Relaxed surfaces of LaCa2ZrGa3Si2O14 (C2)

Miller indices refer to the conventional cell with roughly a = 14.1 Å, b = 8.2 Å, c = 5.1 Å, beta = 89.4°. A slab's termination, or an adsorbate's site, needn't be the most stable one. Unless it was free, the lattice is the bulk crystal's, which may come from another functional.

A (100) slab (4 Ca, 6 Ga, 2 La, 28 O, 4 Si and 2 Zr atoms), relaxed in r2SCAN:
46
Lattice="5.0638 0 0 0 8.2268 0 0 0 30.0216" pbc="T T F"
O 1.874 0.951 7.859
Ca 0.084 1.939 8.694
Si 2.337 0.098 9.106
O 1.647 6.841 9.281
O 3.913 0.095 9.456
O 1.262 3.846 9.794
Ga 2.232 5.353 10.11
O 1.524 0.869 10.412
O 3.841 2.675 10.497
O 3.915 5.597 10.748
Zr 5.013 3.971 11.428
La 5.008 7.6 11.426
Ga 2.467 2.042 11.502
O 1.382 5.614 11.921
O 3.378 0.822 12.623
O 1.2 2.785 12.577
O 3.827 3.929 13.13
Ga 2.51 5.145 13.313
O 3.438 6.733 13.752
O 1.102 8.106 13.825
Si 2.699 8.21 13.865
Ca 4.915 2.437 14.473
O 1.501 4.83 14.835
O 3.353 0.716 15.187
Ca 5.004 6.551 15.548
O 3.753 3.993 16.196
Si 2.156 4.097 16.157
O 1.417 2.62 16.269
Ga 2.345 1.032 16.708
O 1.027 8.043 16.892
O 1.477 4.935 17.399
O 3.655 6.899 17.444
O 3.473 1.5 18.101
Ga 2.387 6.155 18.519
La 4.91 3.486 18.595
Zr 4.906 8.084 18.594
O 0.94 1.484 19.274
O 1.014 6.788 19.525
O 3.331 4.983 19.609
Ga 2.623 1.24 19.912
O 3.593 7.959 20.228
O 0.942 4.208 20.566
O 3.207 2.727 20.74
Si 2.517 4.211 20.916
Ca 4.77 6.053 21.328
O 2.981 5.064 22.162

A (100) slab (6 Ca, 9 Ga, 3 La, 42 O, 6 Si and 3 Zr atoms), relaxed in r2SCAN with the first 27 atoms held:
69
Lattice="5.0638 0 0 0 8.2268 0 0 0 37.0798" pbc="T T F"
Ca 4.901 2.458 14.488
O 1.524 4.856 14.878
O 3.331 0.743 15.143
Ca 5.018 6.572 15.534
O 3.771 4.018 16.225
Si 2.175 4.114 16.183
O 1.434 2.638 16.28
Ga 2.387 1.065 16.728
O 1.131 7.994 16.906
O 1.504 4.921 17.452
O 3.736 6.849 17.5
O 3.7 1.533 17.913
La 4.924 3.459 18.54
Ga 2.393 6.194 18.54
Zr 4.924 8.158 18.54
O 1.086 1.533 19.167
O 3.281 4.921 19.628
O 1.049 6.849 19.579
O 3.654 7.994 20.174
Ga 2.398 1.065 20.352
O 3.351 2.638 20.799
O 1.014 4.018 20.855
Si 2.61 4.114 20.897
Ca 4.831 6.572 21.546
O 1.454 0.743 21.936
O 3.261 4.856 22.202
Ca 4.948 2.458 22.592
O 1.839 0.936 7.845
Ca 0.056 1.935 8.689
Si 2.305 0.096 9.099
O 1.62 6.838 9.295
O 3.88 0.098 9.452
O 1.247 3.841 9.806
Ga 2.213 5.351 10.121
O 1.484 0.881 10.393
O 3.818 2.682 10.496
O 3.897 5.595 10.753
Zr 4.992 3.968 11.435
La 4.989 7.599 11.422
Ga 2.435 2.044 11.485
O 1.364 5.607 11.934
O 3.333 0.798 12.58
O 1.18 2.782 12.585
O 3.815 3.934 13.145
Ga 2.498 5.153 13.325
O 3.429 6.737 13.752
O 1.079 8.086 13.819
Si 2.676 8.21 13.848
Si 2.109 8.21 23.232
O 1.356 6.737 23.328
O 3.706 8.086 23.261
Ga 2.287 5.153 23.755
O 0.97 3.934 23.935
O 1.452 0.798 24.5
O 3.605 2.782 24.495
O 3.421 5.607 25.145
Ga 2.35 2.044 25.595
Zr 4.856 3.968 25.645
La 4.86 7.599 25.657
O 0.888 5.595 26.327
O 0.967 2.682 26.584
O 3.301 0.881 26.687
Ga 2.572 5.351 26.959
O 3.538 3.841 27.273
O 0.905 0.098 27.628
O 3.165 6.838 27.785
Si 2.48 0.096 27.981
Ca 4.729 1.935 28.39
O 2.946 0.936 29.235
